Relaxed structures: P42/mnm RuO2(100) on R-3 BiI3(01-12)

9 cells of RuO2(100) on 2 of BiI3(01-12), with [012] along [2-1-10]; the film is strained by +0.9% and −1.6% in the plane and +0.5% along its normal. The learned potential PET-MAD placed the film on the substrate, for up to three pairs of terminations. DFT then relaxed up to 6 Å on each side of the interface, with the rest of the substrate held and the rest of the film rigid, and the same atoms of each slab alone.

The interface (16 Bi, 48 I, 108 O and 54 Ru atoms), relaxed in r2SCAN+rVV10:
226
Lattice="7.5586 0 0 0 16.4428 0 0 0 50.4" pbc="T T F"
I 2.525 1.09 7.669
I 1.182 5.063 7.73
I 2.525 9.312 7.669
I 1.182 13.285 7.73
Bi 0.171 7.525 8.739
Bi 0.171 15.746 8.739
I 6.288 2.27 9.453
I 6.288 10.491 9.453
I 5.057 6.265 9.602
I 5.057 14.486 9.602
Bi 3.922 0.82 10.406
Bi 3.922 9.041 10.406
I 2.535 3.412 11.343
I 2.535 11.634 11.343
I 1.255 7.405 11.436
I 1.255 15.626 11.436
I 6.306 4.607 13.209
I 6.306 12.829 13.209
I 5.023 0.389 13.271
I 5.023 8.61 13.271
Bi 3.779 3.075 14.142
Bi 3.779 11.297 14.142
I 2.496 5.751 15.035
I 2.496 13.972 15.035
I 1.283 1.54 15.109
I 1.283 9.762 15.109
Bi 0 4.216 16.002
Bi 0 12.437 16.002
I 5.032 2.684 16.935
I 6.315 6.902 16.874
I 5.032 10.905 16.935
I 6.315 15.124 16.874
I 1.244 3.863 18.818
I 2.527 8.082 18.757
I 1.244 12.085 18.818
I 2.527 16.303 18.757
Bi 0 6.55 19.69
Bi 0 14.771 19.69
I 6.276 1.004 20.583
I 6.276 9.225 20.583
I 5.062 5.015 20.657
I 5.062 13.236 20.657
Bi 3.779 7.69 21.55
Bi 3.779 15.912 21.55
I 2.535 2.156 22.421
I 2.535 10.377 22.421
I 1.252 6.159 22.483
I 1.252 14.38 22.483
I 5.13 15.52 24.316
I 6.592 3.364 24.417
I 4.642 7.248 24.433
I 5.66 11.355 24.721
Bi 4.059 1.861 25.147
Bi 3 9.803 25.32
I 0.531 8.236 25.613
I 1.708 0.202 26.422
I 3.088 4.399 26.54
I 1.576 12.17 26.624
Bi 0.497 2.907 27.35
Bi 6.56 10.472 27.546
I 5.505 1.439 28.048
I 3.818 8.708 28.143
I 5.416 13.102 28.071
I 7.506 5.749 28.248
O 0.634 2.621 29.546
O 3.037 0.667 29.641
O 5.445 4.355 29.606
O 3.028 6.184 29.614
O 0.546 8.235 29.716
O 5.947 10.251 29.724
O 3.084 11.721 29.71
O 0.623 13.554 29.684
O 5.567 15.436 29.737
Ru 6.388 2.916 30.497
Ru 3.919 4.829 30.546
Ru 1.367 6.629 30.473
Ru 4.04 10.279 30.476
Ru 6.48 13.925 30.489
Ru 1.456 1.119 30.599
Ru 6.499 8.55 30.631
Ru 1.485 12.132 30.59
Ru 3.951 15.769 30.636
O 7.172 1.256 31.343
O 2.083 4.921 31.333
O 2.166 10.394 31.344
O 4.611 3.097 31.372
O 7.177 6.783 31.375
O 4.67 8.574 31.353
O 7.192 12.242 31.371
O 4.689 14.028 31.386
O 2.143 15.868 31.426
O 2.135 2.21 31.941
O 7.158 4.011 31.875
O 4.653 5.857 31.938
O 2.151 7.682 31.909
O 4.665 0.402 31.975
O 7.21 9.534 32.016
O 4.677 11.338 31.961
O 2.164 13.168 31.993
O 7.188 14.981 31.96
Ru 6.443 0.18 32.784
Ru 3.905 2.023 32.802
Ru 1.362 3.835 32.753
Ru 6.429 5.654 32.755
Ru 3.905 7.482 32.776
Ru 1.436 9.313 32.782
Ru 6.452 11.166 32.791
Ru 3.932 12.955 32.799
Ru 1.377 14.787 32.816
O 5.689 1.822 33.645
O 3.141 3.657 33.636
O 0.635 5.465 33.629
O 5.685 7.29 33.636
O 3.192 9.12 33.642
O 0.677 10.953 33.644
O 5.696 12.778 33.661
O 3.171 14.596 33.657
O 0.641 16.429 33.66
O 3.166 0.906 34.184
O 0.639 2.73 34.165
O 5.684 4.551 34.157
O 3.162 6.381 34.168
O 0.659 8.213 34.169
O 5.697 10.048 34.18
O 3.177 11.86 34.188
O 0.646 13.683 34.197
O 5.687 15.521 34.182
Ru 1.403 1.112 35.042
Ru 6.445 2.939 35.037
Ru 3.921 4.764 35.036
Ru 1.404 6.59 35.034
Ru 6.447 8.414 35.031
Ru 3.932 10.241 35.041
Ru 1.408 12.067 35.048
Ru 6.444 13.899 35.05
Ru 3.925 15.725 35.041
O 7.203 1.314 35.905
O 4.683 3.141 35.905
O 2.164 4.968 35.905
O 7.203 6.795 35.905
O 4.683 8.622 35.905
O 2.164 10.449 35.905
O 7.203 12.276 35.905
O 4.683 14.102 35.905
O 2.164 15.93 35.905
O 4.685 0.4 36.404
O 2.166 2.227 36.404
O 7.205 4.054 36.404
O 4.685 5.881 36.404
O 2.166 7.708 36.404
O 7.205 9.535 36.404
O 4.685 11.362 36.404
O 2.166 13.189 36.404
O 7.205 15.016 36.404
Ru 6.438 0.194 37.278
Ru 3.919 2.021 37.278
Ru 1.399 3.848 37.278
Ru 6.438 5.675 37.278
Ru 3.919 7.502 37.278
Ru 1.399 9.329 37.278
Ru 6.438 11.156 37.278
Ru 3.919 12.983 37.278
Ru 1.399 14.81 37.278
O 5.679 1.81 38.14
O 3.16 3.638 38.14
O 0.64 5.465 38.14
O 5.679 7.291 38.14
O 3.16 9.118 38.14
O 0.64 10.945 38.14
O 5.679 12.772 38.14
O 3.16 14.599 38.14
O 0.64 16.426 38.14
O 3.161 0.895 38.664
O 0.642 2.721 38.664
O 5.681 4.548 38.664
O 3.161 6.375 38.664
O 0.642 8.203 38.664
O 5.681 10.029 38.664
O 3.161 11.856 38.664
O 0.642 13.683 38.664
O 5.681 15.51 38.664
Ru 1.397 1.099 39.531
Ru 6.436 2.926 39.531
Ru 3.916 4.753 39.531
Ru 1.397 6.58 39.531
Ru 6.436 8.407 39.531
Ru 3.916 10.234 39.531
Ru 1.397 12.061 39.531
Ru 6.436 13.888 39.531
Ru 3.916 15.715 39.531
O 7.193 1.304 40.397
O 4.673 3.131 40.397
O 2.154 4.958 40.397
O 7.193 6.785 40.397
O 4.673 8.612 40.397
O 2.154 10.439 40.397
O 7.193 12.266 40.397
O 4.673 14.093 40.397
O 2.154 15.92 40.397
O 4.658 0.371 40.941
O 2.138 2.198 40.941
O 7.177 4.025 40.941
O 4.658 5.852 40.941
O 2.138 7.679 40.941
O 7.177 9.506 40.941
O 4.658 11.333 40.941
O 2.138 13.16 40.941
O 7.177 14.987 40.941
Ru 6.481 0.251 41.784
Ru 3.962 2.078 41.784
Ru 1.442 3.905 41.784
Ru 6.481 5.732 41.784
Ru 3.962 7.559 41.784
Ru 1.442 9.386 41.784
Ru 6.481 11.213 41.784
Ru 3.962 13.04 41.784
Ru 1.442 14.867 41.784
O 5.562 1.633 42.706
O 3.042 3.46 42.706
O 0.523 5.287 42.706
O 5.562 7.114 42.706
O 3.042 8.941 42.706
O 0.523 10.768 42.706
O 5.562 12.595 42.706
O 3.042 14.422 42.706
O 0.523 16.249 42.706

The strained slab of P42/mnm RuO2(100) alone (108 O and 54 Ru atoms), relaxed in r2SCAN+rVV10:
162
Lattice="7.5586 0 0 0 16.4428 0 0 0 26.88" pbc="T T F"
O 3.024 0.672 6.882
O 0.504 2.499 6.882
O 5.543 4.326 6.882
O 3.024 6.153 6.882
O 0.504 7.98 6.882
O 5.543 9.807 6.882
O 3.024 11.634 6.882
O 0.504 13.461 6.882
O 5.543 15.288 6.882
Ru 1.442 1.135 7.825
Ru 6.481 2.962 7.825
Ru 3.961 4.789 7.825
Ru 1.442 6.616 7.825
Ru 6.481 8.443 7.825
Ru 3.961 10.27 7.825
Ru 1.442 12.097 7.825
Ru 6.481 13.924 7.825
Ru 3.961 15.751 7.825
O 7.177 1.245 8.66
O 4.657 3.072 8.66
O 2.138 4.899 8.66
O 7.177 6.726 8.66
O 4.657 8.553 8.66
O 2.137 10.38 8.66
O 7.177 12.207 8.66
O 4.657 14.034 8.66
O 2.138 15.861 8.66
O 4.671 0.362 9.211
O 2.152 2.189 9.211
O 7.191 4.016 9.211
O 4.671 5.843 9.211
O 2.152 7.67 9.211
O 7.191 9.497 9.211
O 4.671 11.324 9.211
O 2.151 13.151 9.211
O 7.191 14.978 9.211
Ru 6.435 0.157 10.069
Ru 3.916 1.984 10.069
Ru 1.396 3.811 10.069
Ru 6.435 5.638 10.069
Ru 3.916 7.465 10.069
Ru 1.396 9.291 10.069
Ru 6.435 11.119 10.069
Ru 3.916 12.946 10.069
Ru 1.396 14.772 10.069
O 5.684 1.785 10.934
O 3.165 3.613 10.934
O 0.645 5.44 10.934
O 5.684 7.266 10.934
O 3.165 9.094 10.934
O 0.645 10.921 10.934
O 5.684 12.747 10.934
O 3.165 14.574 10.934
O 0.645 16.401 10.934
O 3.165 0.876 11.456
O 0.646 2.703 11.456
O 5.685 4.529 11.456
O 3.165 6.356 11.456
O 0.646 8.183 11.456
O 5.685 10.011 11.456
O 3.165 11.837 11.456
O 0.646 13.665 11.456
O 5.685 15.492 11.456
Ru 1.405 1.085 12.324
Ru 6.444 2.912 12.324
Ru 3.925 4.739 12.324
Ru 1.405 6.566 12.324
Ru 6.444 8.393 12.324
Ru 3.925 10.22 12.324
Ru 1.405 12.047 12.324
Ru 6.444 13.874 12.324
Ru 3.925 15.701 12.324
O 7.202 1.289 13.188
O 4.683 3.116 13.188
O 2.163 4.943 13.188
O 7.202 6.77 13.188
O 4.683 8.597 13.188
O 2.163 10.424 13.188
O 7.202 12.251 13.188
O 4.683 14.078 13.188
O 2.163 15.905 13.188
O 4.685 0.375 13.687
O 2.165 2.202 13.687
O 7.204 4.029 13.687
O 4.685 5.856 13.687
O 2.165 7.683 13.687
O 7.204 9.51 13.687
O 4.685 11.337 13.687
O 2.165 13.164 13.687
O 7.204 14.991 13.687
Ru 6.438 0.169 14.562
Ru 3.918 1.996 14.562
Ru 1.398 3.823 14.562
Ru 6.438 5.65 14.562
Ru 3.918 7.477 14.562
Ru 1.398 9.304 14.562
Ru 6.438 11.131 14.562
Ru 3.918 12.958 14.562
Ru 1.398 14.785 14.562
O 5.678 1.786 15.424
O 3.159 3.613 15.424
O 0.639 5.44 15.424
O 5.678 7.267 15.424
O 3.159 9.094 15.424
O 0.639 10.921 15.424
O 5.678 12.748 15.424
O 3.159 14.575 15.424
O 0.639 16.402 15.424
O 3.161 0.87 15.947
O 0.641 2.697 15.947
O 5.68 4.524 15.947
O 3.161 6.351 15.947
O 0.641 8.178 15.947
O 5.68 10.005 15.947
O 3.161 11.832 15.947
O 0.641 13.659 15.947
O 5.68 15.486 15.947
Ru 1.396 1.074 16.815
Ru 6.435 2.901 16.815
Ru 3.916 4.728 16.815
Ru 1.396 6.555 16.815
Ru 6.435 8.382 16.815
Ru 3.916 10.209 16.815
Ru 1.396 12.036 16.815
Ru 6.435 13.863 16.815
Ru 3.916 15.69 16.815
O 7.192 1.28 17.68
O 4.673 3.107 17.68
O 2.153 4.934 17.68
O 7.192 6.761 17.68
O 4.673 8.588 17.68
O 2.153 10.415 17.68
O 7.192 12.242 17.68
O 4.673 14.069 17.68
O 2.153 15.896 17.68
O 4.657 0.347 18.224
O 2.138 2.174 18.224
O 7.177 4.001 18.224
O 4.657 5.828 18.224
O 2.138 7.655 18.224
O 7.177 9.482 18.224
O 4.657 11.309 18.224
O 2.138 13.136 18.224
O 7.177 14.963 18.224
Ru 6.481 0.227 19.067
Ru 3.961 2.054 19.067
Ru 1.442 3.881 19.067
Ru 6.481 5.708 19.067
Ru 3.961 7.535 19.067
Ru 1.442 9.362 19.067
Ru 6.481 11.189 19.067
Ru 3.961 13.016 19.067
Ru 1.442 14.843 19.067
O 5.561 1.608 19.989
O 3.042 3.435 19.989
O 0.522 5.262 19.989
O 5.561 7.089 19.989
O 3.042 8.916 19.989
O 0.522 10.743 19.989
O 5.561 12.57 19.989
O 3.042 14.397 19.989
O 0.522 16.224 19.989

The interface (16 Bi, 48 I, 108 O and 54 Ru atoms), relaxed in r2SCAN+rVV10:
226
Lattice="7.5586 0 0 0 16.4428 0 0 0 51.2" pbc="T T F"
I 6.321 8.171 6.645
I 6.321 16.393 6.645
I 2.477 1.123 8.571
I 2.477 9.345 8.571
Bi 7.331 8.011 9.297
Bi 7.331 16.232 9.297
I 6.257 2.282 10.349
I 6.257 10.503 10.349
I 5.002 6.264 10.454
I 5.002 14.485 10.454
Bi 3.611 0.644 11.406
Bi 3.611 8.866 11.406
I 2.523 3.406 12.218
I 2.523 11.627 12.218
I 1.212 7.41 12.303
I 1.212 15.631 12.303
I 6.306 4.607 14.1
I 6.306 12.829 14.1
I 5.023 0.389 14.162
I 5.023 8.61 14.162
Bi 3.779 3.075 15.033
Bi 3.779 11.297 15.033
I 2.496 5.751 15.926
I 2.496 13.972 15.926
I 1.283 1.54 16
I 1.283 9.762 16
Bi 0 4.216 16.893
Bi 0 12.437 16.893
I 5.032 2.684 17.826
I 6.315 6.902 17.765
I 5.032 10.905 17.826
I 6.315 15.124 17.765
I 2.527 8.082 19.648
I 2.527 16.303 19.648
I 1.244 3.863 19.709
I 1.244 12.085 19.709
Bi 0 6.55 20.58
Bi 0 14.771 20.58
I 6.276 1.004 21.474
I 5.062 5.015 21.548
I 6.276 9.225 21.474
I 5.062 13.236 21.548
Bi 3.779 7.69 22.441
Bi 3.779 15.912 22.441
I 2.535 2.156 23.312
I 2.535 10.377 23.312
I 1.252 6.159 23.374
I 1.252 14.38 23.374
I 6.472 11.51 24.954
I 5.112 15.663 25.159
I 4.993 7.262 25.29
Bi 4.045 10.076 26.006
I 6.367 3.438 26.108
Bi 3.618 1.776 26.282
I 2.748 12.805 26.529
I 1.29 0.154 27.334
I 1.525 8.742 27.486
I 2.493 4.155 27.804
Bi 0.312 11.381 27.77
I 5.015 0.723 28.76
I 5.374 9.876 28.824
Bi 7.32 2.683 28.925
I 6.549 5.434 29.725
I 1.776 12.552 30.092
O 6.748 2.218 31.263
O 1.65 4.032 31.392
O 1.624 9.558 31.427
O 4.01 5.997 31.487
O 6.602 7.901 31.498
O 4.11 11.402 31.492
O 6.52 13.281 31.488
O 1.531 15.223 31.531
O 4.05 0.488 31.555
Ru 5.719 6.365 32.281
Ru 0.656 13.674 32.32
Ru 5.732 0.875 32.391
Ru 0.717 2.694 32.415
Ru 3.178 4.565 32.38
Ru 0.661 8.239 32.393
Ru 3.197 10.001 32.416
Ru 5.678 11.882 32.417
Ru 3.146 15.543 32.435
O 7.529 1.003 33.226
O 2.512 2.856 33.24
O 5.026 4.669 33.152
O 7.531 6.487 33.157
O 2.486 8.29 33.215
O 5.024 10.142 33.232
O 7.527 11.972 33.188
O 2.479 13.799 33.194
O 4.992 15.647 33.239
O 5.003 1.961 33.745
O 7.514 3.789 33.722
O 2.483 0.136 33.834
O 2.486 5.6 33.781
O 5.016 7.408 33.761
O 7.516 9.258 33.793
O 2.473 11.086 33.769
O 4.994 12.932 33.804
O 7.516 14.744 33.783
Ru 3.248 1.761 34.64
Ru 5.758 3.586 34.59
Ru 0.705 5.415 34.597
Ru 3.249 7.219 34.621
Ru 5.753 9.035 34.626
Ru 0.705 10.894 34.62
Ru 3.216 12.719 34.62
Ru 5.759 14.552 34.634
Ru 0.71 16.361 34.644
O 1.47 1.56 35.499
O 4 3.399 35.481
O 6.494 5.218 35.462
O 1.461 7.036 35.474
O 3.985 8.854 35.486
O 6.498 10.685 35.487
O 1.451 12.524 35.481
O 3.972 14.346 35.485
O 6.501 16.174 35.499
O 3.99 0.647 36.021
O 6.506 2.482 35.997
O 1.455 4.306 35.998
O 3.984 6.124 36.018
O 6.505 7.946 36.018
O 1.462 9.787 36.01
O 3.976 11.611 36.009
O 6.498 13.436 36.018
O 1.459 15.258 36.027
Ru 5.744 0.862 36.881
Ru 0.703 2.689 36.872
Ru 3.223 4.51 36.875
Ru 5.745 6.332 36.879
Ru 0.706 8.161 36.876
Ru 3.223 9.989 36.874
Ru 5.741 11.815 36.876
Ru 0.702 13.643 36.882
Ru 3.226 15.468 36.88
O 7.505 1.06 37.742
O 2.466 2.887 37.742
O 4.986 4.714 37.742
O 7.505 6.541 37.742
O 2.466 8.367 37.742
O 4.986 10.194 37.742
O 7.505 12.021 37.742
O 2.466 13.848 37.742
O 4.986 15.675 37.742
O 2.464 0.146 38.241
O 4.984 1.973 38.241
O 7.503 3.8 38.241
O 2.464 5.627 38.241
O 4.984 7.454 38.241
O 7.503 9.281 38.241
O 2.464 11.108 38.241
O 4.984 12.935 38.241
O 7.503 14.762 38.241
Ru 3.231 1.767 39.115
Ru 5.75 3.594 39.115
Ru 0.711 5.421 39.115
Ru 3.231 7.248 39.115
Ru 5.75 9.075 39.115
Ru 0.711 10.902 39.115
Ru 3.231 12.729 39.115
Ru 5.75 14.556 39.115
Ru 0.711 16.383 39.115
O 1.47 1.556 39.977
O 3.99 3.383 39.977
O 6.509 5.21 39.977
O 1.47 7.037 39.977
O 3.99 8.864 39.977
O 6.509 10.691 39.977
O 1.47 12.518 39.977
O 3.99 14.345 39.977
O 6.509 16.172 39.977
O 3.988 0.64 40.501
O 6.508 2.467 40.501
O 1.469 4.295 40.501
O 3.988 6.121 40.501
O 6.508 7.948 40.501
O 1.469 9.775 40.501
O 3.988 11.602 40.501
O 6.508 13.429 40.501
O 1.469 15.256 40.501
Ru 5.753 0.845 41.368
Ru 0.714 2.672 41.368
Ru 3.233 4.499 41.368
Ru 5.753 6.326 41.368
Ru 0.714 8.153 41.368
Ru 3.233 9.98 41.368
Ru 5.753 11.807 41.368
Ru 0.714 13.634 41.368
Ru 3.233 15.461 41.368
O 7.515 1.05 42.234
O 2.476 2.877 42.234
O 4.996 4.704 42.234
O 7.515 6.531 42.234
O 2.476 8.358 42.234
O 4.996 10.185 42.234
O 7.515 12.012 42.234
O 2.476 13.839 42.234
O 4.996 15.666 42.234
O 2.492 0.117 42.778
O 5.011 1.944 42.778
O 7.531 3.771 42.778
O 2.492 5.598 42.778
O 5.011 7.425 42.778
O 7.531 9.252 42.778
O 2.492 11.079 42.778
O 5.011 12.906 42.778
O 7.531 14.733 42.778
Ru 3.188 1.824 43.621
Ru 5.707 3.651 43.621
Ru 0.668 5.478 43.621
Ru 3.188 7.305 43.621
Ru 5.707 9.132 43.621
Ru 0.668 10.959 43.621
Ru 3.188 12.786 43.621
Ru 5.707 14.613 43.621
Ru 0.668 16.44 43.621
O 1.587 1.379 44.543
O 4.107 3.206 44.543
O 6.626 5.033 44.543
O 1.587 6.86 44.543
O 4.107 8.687 44.543
O 6.626 10.514 44.543
O 1.587 12.341 44.543
O 4.107 14.168 44.543
O 6.626 15.995 44.543
